Relaxed structures: R-3m Sb(01-15) on C2/c CaAl4O7(11-1)

4 cells of Sb(01-15) on 2 of CaAl4O7(11-1), with [12-3-1] along [1-10]; the film is strained by +2.4% and −0.7% in the plane and −1.0% along its normal. The learned potential PET-MAD placed the film on the substrate, for up to three pairs of terminations. DFT then relaxed up to 6 Å on each side of the interface, with the rest of the substrate held and the rest of the film rigid, and the same atoms of each slab alone.

The interface (Al64Ca16O112Sb48), relaxed in r2SCAN+rVV10:
240
Lattice="7.7944 0 0 -2.9457 16.5136 0 0 0 43.2" pbc="T T F"
O -0.785 6.579 6.909
O -2.258 14.836 6.909
Ca 6.793 4.401 7.42
Ca 5.32 12.658 7.42
Ca 0.949 7.727 7.519
Ca -0.524 15.984 7.519
O 1.423 4.247 7.558
O -0.05 12.504 7.558
O 5.956 0.109 7.673
O 4.484 8.366 7.673
O 4.483 2.694 7.797
O 3.01 10.951 7.797
Al 2.758 3.06 8.034
Al 5.707 7.156 7.972
Al 1.285 11.317 8.034
Al 4.234 15.413 7.972
O 1.884 1.559 8.146
O 0.411 9.816 8.146
O 5.058 5.545 8.329
O 3.586 13.801 8.329
Al 5.45 1.45 8.651
Al 3.977 9.706 8.651
Al 1.427 4.997 9.165
Al -0.045 13.254 9.165
O 7.008 2.256 9.309
O 1.77 6.695 9.318
O -1.093 7.832 9.318
O 5.536 10.513 9.309
O 0.297 14.952 9.318
O -2.566 16.089 9.318
Al 0.734 1.274 9.444
Al -0.739 9.531 9.444
O 2.811 3.996 9.61
O 1.338 12.253 9.61
Al 4.334 4.877 9.716
Al 2.861 13.134 9.716
O -0.057 4.803 10.034
O -1.529 13.06 10.034
O 4.642 0.852 10.091
O 3.169 9.109 10.091
Al 2.773 7.487 10.525
Al 1.3 15.744 10.525
Al 6.846 3.452 10.68
O 5.152 3.726 10.704
Al 5.373 11.709 10.68
O 3.679 11.983 10.704
O 4.04 6.265 10.813
O 2.567 14.522 10.813
O 1.454 1.611 11.011
O -0.018 9.867 11.011
Ca -0.333 6.915 11.28
Ca -1.806 15.172 11.28
Ca 3.673 2.213 11.726
Ca 2.2 10.47 11.726
O 1.837 7.599 12.012
O 0.364 15.856 12.012
O -0.519 2.957 12.337
O -1.992 11.213 12.337
Al 4.377 5.556 12.391
Al 2.904 13.813 12.391
Al 0.701 1.672 12.596
O 6.117 5.414 12.555
Al -0.772 9.929 12.596
O 4.644 13.671 12.555
O 3.334 4.252 12.815
O 1.862 12.508 12.815
O 0.119 0.062 12.865
O -1.353 8.319 12.865
Al 6.933 4.234 13.564
O 4.054 6.855 13.601
Al 2.537 7.807 13.612
Al 5.46 12.491 13.564
O 2.581 15.112 13.601
Al 1.064 16.064 13.612
O 4.503 1.224 13.836
O 3.031 9.481 13.836
O 1.721 2.277 13.878
O 0.248 10.534 13.878
Al 2.214 3.951 14.102
O 0.697 4.902 14.113
Al 5.613 7.524 14.15
Al 0.741 12.208 14.102
O -0.776 13.159 14.113
Al 4.14 15.781 14.15
O 6.105 3.439 14.849
O 4.632 11.695 14.849
O 1.417 7.506 14.899
O -0.056 15.763 14.899
Al 5.523 1.829 15.117
Al 4.051 10.086 15.117
O 6.429 6.344 15.159
O 4.956 14.601 15.159
Al 0.374 6.202 15.323
Al -1.099 14.458 15.323
O 6.743 0.544 15.377
O 5.27 8.801 15.377
O 2.892 4.173 15.695
O 1.42 12.429 15.695
Ca 2.464 1.313 15.893
Ca 0.991 9.57 15.893
Ca 5.044 4.79 16.423
Ca 3.571 13.047 16.423
O 4.615 1.931 16.621
O 3.143 10.188 16.621
O 0.765 5.559 16.939
O -0.708 13.816 16.939
Al 5.661 8.159 16.993
Al 4.188 16.416 16.993
Al 1.985 4.274 17.199
O -0.394 8.016 17.158
Al 0.512 12.531 17.199
O -1.866 16.273 17.158
O 4.618 6.854 17.418
O 3.145 15.111 17.418
O 1.403 2.665 17.467
O -0.07 10.922 17.467
O 6.811 1.201 18.203
Al 5.294 2.153 18.215
Al 0.423 6.837 18.166
O 5.338 9.458 18.203
Al 3.821 10.409 18.215
Al -1.05 15.093 18.166
O 5.787 3.827 18.439
O 4.314 12.084 18.439
O 3.005 4.879 18.48
O 1.532 13.136 18.48
Al 3.498 6.554 18.704
O 1.981 7.505 18.716
Al 2.025 14.81 18.704
O 0.508 15.762 18.716
Al 0.575 1.87 18.752
Al -0.898 10.126 18.752
O -0.452 6.094 19.447
O -1.96 14.323 19.402
O 2.724 10.079 19.498
O 4.263 1.778 19.569
Al 6.821 4.468 19.7
Al 5.377 12.685 19.701
O 1.395 0.703 19.763
O -0.079 8.956 19.757
O 0.3 3.228 19.905
Al 1.655 8.802 19.944
Al 3.137 0.519 20.025
O -1.152 11.446 19.951
O 4.211 6.821 20.267
Ca 2.415 12.156 20.384
O 2.556 14.795 20.373
Ca 3.818 3.964 20.47
Ca 4.64 15.748 20.804
Ca 6.3 7.555 21.016
O 5.963 4.502 21.236
O 4.55 12.657 21.235
Al 0.74 2.66 21.523
O 2.48 2.389 21.607
O 2.041 8.173 21.565
Al -0.747 10.927 21.617
O 0.474 16.147 21.555
O 0.957 10.627 21.745
Al 3.337 6.955 21.791
O 7.382 1.428 21.904
O 2.818 5.342 22.076
O 5.979 9.687 22.143
Al 1.824 14.891 22.051
O 2.056 13.053 22.435
O -2.043 14.867 22.509
O 0.508 3.944 22.728
Al 6.778 4.892 22.74
O -0.894 12.332 22.717
Al 5.317 13.203 22.724
O -0.559 6.578 22.829
Al 1.69 9.45 22.797
O 3.066 15.799 22.831
Al 6.11 0.94 22.875
Al -0.645 15.738 22.947
O 4.369 7.682 22.968
Al 3.002 1.917 23.187
Al 4.713 9.328 23.235
O 3.225 10.292 23.238
Al 1.941 4.747 23.442
O 4.815 1.898 23.49
Al 0.573 12.91 23.473
O 0.565 14.643 23.544
Al 2.931 12.011 23.724
O 2.078 0.662 23.845
O 2.985 3.464 24.11
O 5.899 4.495 24.145
O 0.848 8.771 24.123
O 4.438 12.681 24.112
Al 0.405 7.132 24.154
Al 4.706 3.397 24.514
O 1.477 5.894 24.632
O 1.432 11.979 24.662
Sb 5.63 9.73 25.996
Sb 4.2 5.687 26.318
Sb -1.131 13.927 26.258
Sb 3.012 1.434 26.51
Sb -1.171 7.14 26.736
Sb 0.135 11.365 26.789
Sb 1.251 15.391 26.97
Sb 5.372 3.038 27.131
Sb 1.841 8.483 27.897
Sb 3.08 12.676 27.888
Sb 0.679 4.379 28.046
Sb 7.28 0.312 28.056
Sb 4.17 10.078 28.49
Sb -2.43 14.216 28.804
Sb 2.947 5.994 28.866
Sb 1.726 1.863 29.009
Sb 5.985 7.395 29.647
Sb -0.694 11.472 29.676
Sb 0.595 15.557 29.771
Sb 4.661 3.268 30.004
Sb 0.5 8.952 30.415
Sb 1.692 12.954 30.423
Sb -0.735 4.842 30.527
Sb 5.841 0.654 30.556
Sb 0.774 2.102 32.007
Sb 1.986 6.231 32.007
Sb 3.199 10.359 32.007
Sb 4.411 14.487 32.007
Sb 3.117 3.661 32.767
Sb 4.33 7.789 32.767
Sb 5.542 11.917 32.767
Sb -1.041 16.046 32.767
Sb 4.875 0.927 33.778
Sb 6.087 5.055 33.778
Sb -0.496 9.184 33.778
Sb 0.717 13.312 33.778
Sb 7.195 2.489 34.531
Sb 0.613 6.617 34.531
Sb 1.825 10.746 34.531
Sb 3.037 14.874 34.531
Sb 2.48 3.849 35.614
Sb 3.692 7.978 35.614
Sb 4.904 12.106 35.614
Sb -1.678 16.235 35.614
Sb 3.595 1.279 36.323
Sb 4.807 5.407 36.323
Sb 6.02 9.536 36.323
Sb -0.563 13.664 36.323

The strained slab of R-3m Sb(01-15) alone (Sb48), relaxed in r2SCAN+rVV10:
48
Lattice="7.7944 0 0 -2.9457 16.5136 0 0 0 24" pbc="T T F"
Sb 3.054 1.483 6.95
Sb 4.268 5.613 6.951
Sb 5.48 9.741 6.951
Sb -1.103 13.868 6.951
Sb 5.381 3.039 7.643
Sb -1.199 7.168 7.643
Sb 0.013 11.296 7.643
Sb 1.224 15.425 7.643
Sb 7.296 0.257 8.725
Sb 0.713 4.385 8.725
Sb 1.926 8.513 8.726
Sb 3.138 12.642 8.726
Sb 1.785 1.83 9.516
Sb 2.997 5.958 9.517
Sb 4.209 10.087 9.517
Sb -2.374 14.216 9.517
Sb 4.758 3.221 10.484
Sb 5.971 7.349 10.483
Sb -0.612 11.478 10.483
Sb 0.6 15.606 10.484
Sb 5.892 0.647 11.21
Sb -0.69 4.775 11.21
Sb 0.522 8.904 11.21
Sb 1.734 13.032 11.21
Sb 0.81 2.089 12.712
Sb 2.022 6.217 12.712
Sb 3.234 10.345 12.712
Sb 4.447 14.474 12.712
Sb 3.153 3.647 13.473
Sb 4.365 7.775 13.473
Sb 5.578 11.904 13.473
Sb -1.005 16.032 13.473
Sb 4.91 0.913 14.483
Sb 6.123 5.042 14.483
Sb -0.46 9.17 14.483
Sb 0.753 13.299 14.483
Sb 7.231 2.475 15.237
Sb 0.649 6.604 15.237
Sb 1.861 10.732 15.237
Sb 3.073 14.86 15.237
Sb 2.516 3.836 16.32
Sb 3.728 7.964 16.32
Sb 4.94 12.092 16.32
Sb -1.642 16.221 16.32
Sb 3.631 1.265 17.029
Sb 4.843 5.393 17.029
Sb 6.056 9.522 17.029
Sb -0.527 13.65 17.029

The interface (Al64Ca16O112Sb48), relaxed in r2SCAN+rVV10:
240
Lattice="7.7944 0 0 -2.9457 16.5136 0 0 0 43.2" pbc="T T F"
O 1.277 4.277 6.926
O -0.196 12.534 6.926
Ca 6.78 3.909 7.12
Ca 5.308 12.166 7.12
O 5.773 0.108 7.228
O 4.3 8.364 7.228
O 4.442 2.795 7.359
Al 2.629 3.073 7.443
O 2.969 11.052 7.359
Al 1.156 11.33 7.443
O 1.761 1.622 7.573
O 0.289 9.879 7.573
O 5.203 5.51 7.727
O 3.73 13.767 7.727
Al 5.303 7.218 7.933
Al 3.83 15.475 7.933
Al 5.264 1.45 8.196
Al 3.791 9.707 8.196
Al 1.33 5.114 8.498
Al -0.143 13.37 8.498
O 6.93 2.191 8.763
O 5.457 10.448 8.763
Al 0.748 1.224 8.878
O 2.729 4.112 8.939
O 1.564 6.747 8.908
O -1.252 7.814 8.925
Al -0.725 9.48 8.878
O 1.256 12.369 8.939
O 0.091 15.003 8.908
O -2.725 16.071 8.925
Al 4.316 4.798 9.08
Al 2.843 13.055 9.08
O -0.164 4.726 9.339
O -1.637 12.983 9.339
O 4.625 0.835 9.677
O 3.152 9.091 9.677
Al 2.687 7.456 9.985
Al 1.214 15.713 9.985
Al 6.808 3.41 10.122
O 5.104 3.694 10.139
Al 5.335 11.667 10.122
O 3.631 11.95 10.139
O 4.064 6.261 10.155
O 2.591 14.518 10.155
O 1.458 1.602 10.45
O -0.015 9.859 10.45
Ca -0.274 6.87 10.723
Ca -1.746 15.127 10.723
Ca 3.638 2.191 11.226
Ca 2.165 10.448 11.226
O 1.815 7.55 11.499
O 0.342 15.807 11.499
O -0.499 2.969 11.757
Al 4.383 5.557 11.813
O -1.972 11.226 11.757
Al 2.911 13.814 11.813
Al 0.701 1.672 12.028
O 6.117 5.414 11.987
Al -0.772 9.929 12.028
O 4.644 13.671 11.987
O 3.334 4.252 12.247
O 1.862 12.508 12.247
O 0.119 0.062 12.297
O -1.353 8.319 12.297
Al 6.933 4.234 12.996
O 4.054 6.855 13.032
Al 2.537 7.807 13.044
Al 5.46 12.491 12.996
O 2.581 15.112 13.032
Al 1.064 16.064 13.044
O 4.503 1.224 13.268
O 1.721 2.277 13.309
O 3.031 9.481 13.268
O 0.248 10.534 13.309
Al 2.214 3.951 13.533
O 0.697 4.902 13.545
Al 0.741 12.208 13.533
O -0.776 13.159 13.545
Al 5.613 7.524 13.582
Al 4.14 15.781 13.582
O 6.105 3.439 14.281
O 1.417 7.506 14.33
O 4.632 11.695 14.281
O -0.056 15.763 14.33
Al 5.523 1.829 14.549
Al 4.051 10.086 14.549
O 6.429 6.344 14.59
O 4.956 14.601 14.59
O 6.743 0.544 14.809
Al 0.374 6.202 14.755
O 5.27 8.801 14.809
Al -1.099 14.458 14.755
O 2.892 4.173 15.127
O 1.42 12.429 15.127
Ca 2.464 1.313 15.325
Ca 0.991 9.57 15.325
Ca 5.044 4.79 15.855
Ca 3.571 13.047 15.855
O 4.615 1.931 16.053
O 3.143 10.188 16.053
O 0.765 5.559 16.371
Al 5.661 8.159 16.425
O -0.708 13.816 16.371
Al 4.188 16.416 16.425
Al 1.985 4.274 16.631
O -0.394 8.016 16.59
Al 0.512 12.531 16.631
O -1.866 16.273 16.59
O 4.618 6.854 16.85
O 3.145 15.111 16.85
O 1.403 2.665 16.899
O -0.07 10.922 16.899
O 6.811 1.201 17.635
Al 5.294 2.153 17.646
Al 0.423 6.837 17.598
O 5.338 9.458 17.635
Al 3.821 10.409 17.646
Al -1.05 15.093 17.598
O 5.787 3.827 17.87
O 3.005 4.879 17.912
O 4.314 12.084 17.87
O 1.532 13.136 17.912
Al 3.498 6.554 18.136
O 1.981 7.505 18.148
Al 2.025 14.81 18.136
O 0.508 15.762 18.148
Al 0.575 1.87 18.184
Al -0.898 10.126 18.184
O 4.173 1.852 18.933
O -0.406 6.041 18.883
O 2.701 10.109 18.933
O -1.879 14.298 18.883
O 1.397 0.708 19.222
Al 6.839 4.424 19.16
O -0.113 8.918 19.166
Al 5.329 12.706 19.152
Al 1.628 8.813 19.334
Al 3.138 0.543 19.377
O -1.279 11.394 19.41
O 0.277 3.133 19.463
O 4.208 6.766 19.689
O 2.761 15.029 19.678
Ca 3.824 3.952 19.917
Ca 2.366 12.144 19.967
Ca 6.289 7.471 20.456
Ca 4.825 15.748 20.454
O 5.998 4.452 20.705
O 4.543 12.765 20.722
O 1.959 8.116 20.951
O 0.867 10.656 21.029
Al -0.836 10.911 21.04
O 0.623 16.383 21.007
Al 0.785 2.585 21.096
O 2.53 2.357 21.21
Al 3.276 6.902 21.171
Al 1.902 15.111 21.194
O 2.778 5.278 21.473
O 1.324 13.518 21.499
O -0.147 1.307 21.807
O -1.703 9.595 21.784
Al 1.657 9.521 22.056
Al 3.373 1.199 22.197
Al 6.756 4.806 22.249
O 3.242 10.243 22.174
O -0.568 6.491 22.256
O 4.38 7.554 22.3
Al 5.249 13.121 22.294
O -1.996 14.785 22.257
O 3.011 15.747 22.316
O 0.542 3.865 22.386
O -0.966 12.127 22.389
Al 4.6 9.199 22.632
Al 6.414 0.75 22.94
O 4.89 1.772 22.929
Al 2.051 4.762 22.944
Al 0.675 12.841 22.95
Al -0.834 15.345 23.342
O 0.729 8.859 23.386
O 2.411 0.509 23.503
Al 0.434 7.164 23.464
O 5.812 4.397 23.609
O 4.262 12.708 23.616
Al 3.363 11.264 23.691
O 1.59 11.571 23.769
Al 4.624 3.251 23.908
O 2.915 3.513 23.859
O 1.586 6.046 24
Ca -0.926 10.36 24.017
O 0.129 14.127 24.007
O 4.628 10.017 24.216
Ca 1.087 2.183 24.274
O 7.125 0.881 24.543
Sb 1.536 15.456 26.107
Sb -0.847 7.254 26.181
Sb 5.623 3.04 26.453
Sb 0.405 11.435 26.544
Sb 6.823 0.486 26.683
Sb 0.202 4.662 26.799
Sb 1.505 8.781 26.944
Sb 2.761 12.975 26.91
Sb 2.141 1.829 27.942
Sb 3.296 5.968 27.96
Sb 4.585 10.157 27.996
Sb -1.984 14.222 28.025
Sb 5.579 7.562 28.748
Sb 0.326 15.812 28.715
Sb 4.326 3.434 28.926
Sb -0.961 11.706 29.005
Sb -0.431 4.812 29.674
Sb 0.809 8.942 29.746
Sb 2.064 13.118 29.74
Sb 6.125 0.701 29.777
Sb 0.668 2.229 30.424
Sb 1.907 6.358 30.451
Sb 3.149 10.517 30.472
Sb 4.373 14.698 30.499
Sb 3.389 3.707 31.999
Sb 4.601 7.836 31.999
Sb -1.981 11.964 31.999
Sb -0.769 16.092 31.999
Sb 4.519 1.137 32.76
Sb 5.732 5.266 32.76
Sb -0.851 9.394 32.76
Sb 0.362 13.522 32.76
Sb -0.306 2.532 33.77
Sb 0.907 6.66 33.77
Sb 2.119 10.789 33.77
Sb 3.331 14.917 33.77
Sb 2.015 4.094 34.524
Sb 3.227 8.222 34.524
Sb 4.44 12.351 34.524
Sb -2.143 16.479 34.524
Sb 3.882 1.326 35.607
Sb 5.095 5.454 35.607
Sb -1.488 9.583 35.607
Sb -0.276 13.711 35.607
Sb 6.21 2.884 36.316
Sb -0.373 7.012 36.316
Sb 0.84 11.14 36.316
Sb 2.052 15.269 36.316

The interface (Al64Ca16O112Sb48), relaxed in r2SCAN+rVV10:
240
Lattice="7.7944 0 0 -2.9457 16.5136 0 0 0 43.2" pbc="T T F"
O 6.026 0.185 6.848
O 4.553 8.442 6.848
O 4.657 2.745 7.09
O 3.184 11.002 7.09
O 1.674 1.76 7.203
Al 2.997 2.747 7.212
O 0.202 10.016 7.203
Al 1.524 11.004 7.212
O 5.372 5.603 7.365
O 3.899 13.859 7.365
Al 5.573 7.266 7.467
Al 4.101 15.522 7.467
Al 5.597 1.502 7.867
Al 4.124 9.759 7.867
O 2.724 4.308 7.997
O 1.252 12.564 7.997
Al 4.402 4.862 8.545
Al 1.361 5.25 8.48
O 1.58 6.902 8.492
Al 2.929 13.119 8.545
Al -0.112 13.506 8.48
O 0.107 15.159 8.492
Al 0.794 1.302 8.614
O 7.06 2.226 8.624
O -1.127 7.874 8.626
Al -0.678 9.559 8.614
O 5.587 10.482 8.624
O -2.6 16.131 8.626
O 4.705 0.909 9.268
O 3.232 9.165 9.268
O 0.05 4.788 9.406
O -1.423 13.045 9.406
Al 2.745 7.548 9.593
Al 1.272 15.805 9.593
Al 6.768 3.491 9.814
O 5.044 3.791 9.757
O 3.957 6.208 9.769
Al 5.295 11.748 9.814
O 3.571 12.048 9.757
O 2.484 14.464 9.769
O 1.581 1.663 10.153
O 0.108 9.92 10.153
Ca -0.261 6.936 10.471
Ca -1.734 15.193 10.471
Ca 3.731 2.172 10.954
Ca 2.258 10.429 10.954
O 1.866 7.63 11.117
O 0.393 15.887 11.117
O 7.223 2.93 11.444
Al 4.371 5.55 11.414
O 5.75 11.187 11.444
Al 2.898 13.807 11.414
Al 0.689 1.679 11.679
O 6.109 5.432 11.664
Al -0.783 9.936 11.679
O 4.636 13.689 11.664
O 3.279 4.287 11.868
O 1.806 12.544 11.868
O 0.119 0.062 11.952
O -1.353 8.319 11.952
Al 6.933 4.234 12.651
O 4.054 6.855 12.688
Al 2.537 7.807 12.7
Al 5.46 12.491 12.651
O 2.581 15.112 12.688
Al 1.064 16.064 12.7
O 4.503 1.224 12.924
O 3.031 9.481 12.924
O 1.721 2.277 12.965
O 0.248 10.534 12.965
Al 2.214 3.951 13.189
O 0.697 4.902 13.201
Al 5.613 7.524 13.237
Al 0.741 12.208 13.189
O -0.776 13.159 13.201
Al 4.14 15.781 13.237
O 6.105 3.439 13.936
O 4.632 11.695 13.936
O 1.417 7.506 13.986
O -0.056 15.763 13.986
Al 5.523 1.829 14.205
O 6.429 6.344 14.246
Al 4.051 10.086 14.205
O 4.956 14.601 14.246
Al 0.374 6.202 14.41
Al -1.099 14.458 14.41
O 6.743 0.544 14.465
O 5.27 8.801 14.465
O 2.892 4.173 14.782
O 1.42 12.429 14.782
Ca 2.464 1.313 14.98
Ca 0.991 9.57 14.98
Ca 5.044 4.79 15.511
Ca 3.571 13.047 15.511
O 4.615 1.931 15.709
O 3.143 10.188 15.709
O 0.765 5.559 16.026
O -0.708 13.816 16.026
Al 5.661 8.159 16.081
Al 4.188 16.416 16.081
O -0.394 8.016 16.245
O -1.866 16.273 16.245
Al 1.985 4.274 16.286
Al 0.512 12.531 16.286
O 4.618 6.854 16.505
O 3.145 15.111 16.505
O 1.403 2.665 16.555
O -0.07 10.922 16.555
O 6.811 1.201 17.29
Al 5.294 2.153 17.302
Al 0.423 6.837 17.254
O 5.338 9.458 17.29
Al 3.821 10.409 17.302
Al -1.05 15.093 17.254
O 5.787 3.827 17.526
O 4.314 12.084 17.526
O 3.005 4.879 17.567
O 1.532 13.136 17.567
Al 0.575 1.87 17.84
Al 3.498 6.554 17.791
O 1.981 7.505 17.803
Al -0.898 10.126 17.84
Al 2.025 14.81 17.791
O 0.508 15.762 17.803
O -0.406 6.041 18.539
O -1.879 14.298 18.539
O 4.173 1.852 18.588
O 2.701 10.109 18.588
O 1.391 0.69 18.848
Al 6.807 4.432 18.807
O -0.082 8.947 18.848
Al 5.334 12.689 18.807
Al 3.131 0.547 19.013
Al 1.658 8.804 19.013
O 0.233 3.147 19.067
O -1.24 11.404 19.067
O 4.188 6.771 19.402
O 2.716 15.043 19.389
Ca 3.817 3.895 19.683
Ca 2.343 12.135 19.678
Ca 6.368 7.464 20.105
Ca 4.893 15.714 20.081
O 6.038 4.467 20.388
O 4.536 12.745 20.364
O 1.996 8.116 20.608
O 0.515 16.362 20.599
O 2.337 2.385 20.733
Al 0.642 2.652 20.724
O 0.873 10.648 20.727
Al -0.828 10.887 20.728
Al 3.264 6.894 20.902
Al 1.774 15.132 20.867
O 2.837 5.266 21.3
O 6.033 9.534 21.284
O 1.382 13.515 21.312
O 7.555 1.302 21.401
Al 3.15 1.22 21.707
Al 1.672 9.491 21.723
O 4.683 2.071 21.828
O 3.209 10.334 21.869
Al 5.288 13.106 21.901
O -2.001 14.765 21.918
Al 6.745 4.836 21.951
O -0.648 6.52 22.039
O 0.475 3.842 22.108
O -1.006 12.105 22.073
O 2.766 15.89 22.114
O 4.242 7.649 22.162
Al 6.072 1.071 22.276
Al 4.626 9.35 22.269
Al 2.039 4.67 22.736
Al 0.543 12.881 22.719
O 2.385 0.548 23.086
O 0.882 8.831 23.084
O 5.589 4.556 23.238
O 4.117 12.859 23.174
Al -1.153 15.415 23.324
Al 4.738 3.046 23.381
Al 0.283 7.194 23.409
Al 3.291 11.331 23.398
O 2.997 3.407 23.575
O 1.556 11.709 23.6
O 1.533 6.005 23.729
O 0.129 14.276 23.711
Ca 0.702 1.857 23.837
O 6.087 1.871 23.859
O 4.683 10.165 23.855
Ca 3.129 14.685 23.939
Ca 5.003 6.583 24.008
Ca -0.752 9.894 24.248
O -2.586 15.857 24.343
O -0.998 7.695 24.531
Sb 1.076 3.949 26.396
Sb 2.317 8.072 26.351
Sb 4.763 16.206 26.421
Sb 3.611 12.185 26.534
Sb 2.278 1.344 26.967
Sb 3.436 5.466 26.96
Sb 4.672 9.565 27.098
Sb -1.78 13.693 27.061
Sb 6.565 6.804 28.143
Sb 5.409 2.582 28.243
Sb 0.054 10.939 28.17
Sb 1.31 15.11 28.267
Sb -0.156 4.249 28.987
Sb 1.071 8.358 28.953
Sb 2.304 12.526 29.061
Sb 6.503 0.115 29.244
Sb 1.614 1.513 29.809
Sb 2.843 5.634 29.841
Sb 5.304 13.907 29.848
Sb 4.048 9.758 29.92
Sb 5.169 7.182 30.634
Sb -1.404 11.322 30.639
Sb 3.922 3.074 30.665
Sb -0.212 15.494 30.682
Sb 5.402 0.403 32.16
Sb 6.614 4.532 32.16
Sb 0.032 8.66 32.16
Sb 1.244 12.788 32.16
Sb -0.05 1.962 32.92
Sb 1.163 6.09 32.92
Sb 2.375 10.218 32.92
Sb 3.587 14.347 32.92
Sb 2.92 3.356 33.931
Sb 4.132 7.485 33.931
Sb 5.344 11.613 33.931
Sb -1.238 15.742 33.931
Sb 4.028 0.79 34.685
Sb 5.241 4.918 34.685
Sb -1.342 9.047 34.685
Sb -0.129 13.175 34.685
Sb 7.108 2.15 35.768
Sb 0.525 6.279 35.768
Sb 1.738 10.407 35.768
Sb 2.95 14.536 35.768
Sb 1.641 3.708 36.477
Sb 2.853 7.837 36.477
Sb 4.065 11.965 36.477
Sb -2.517 16.093 36.477
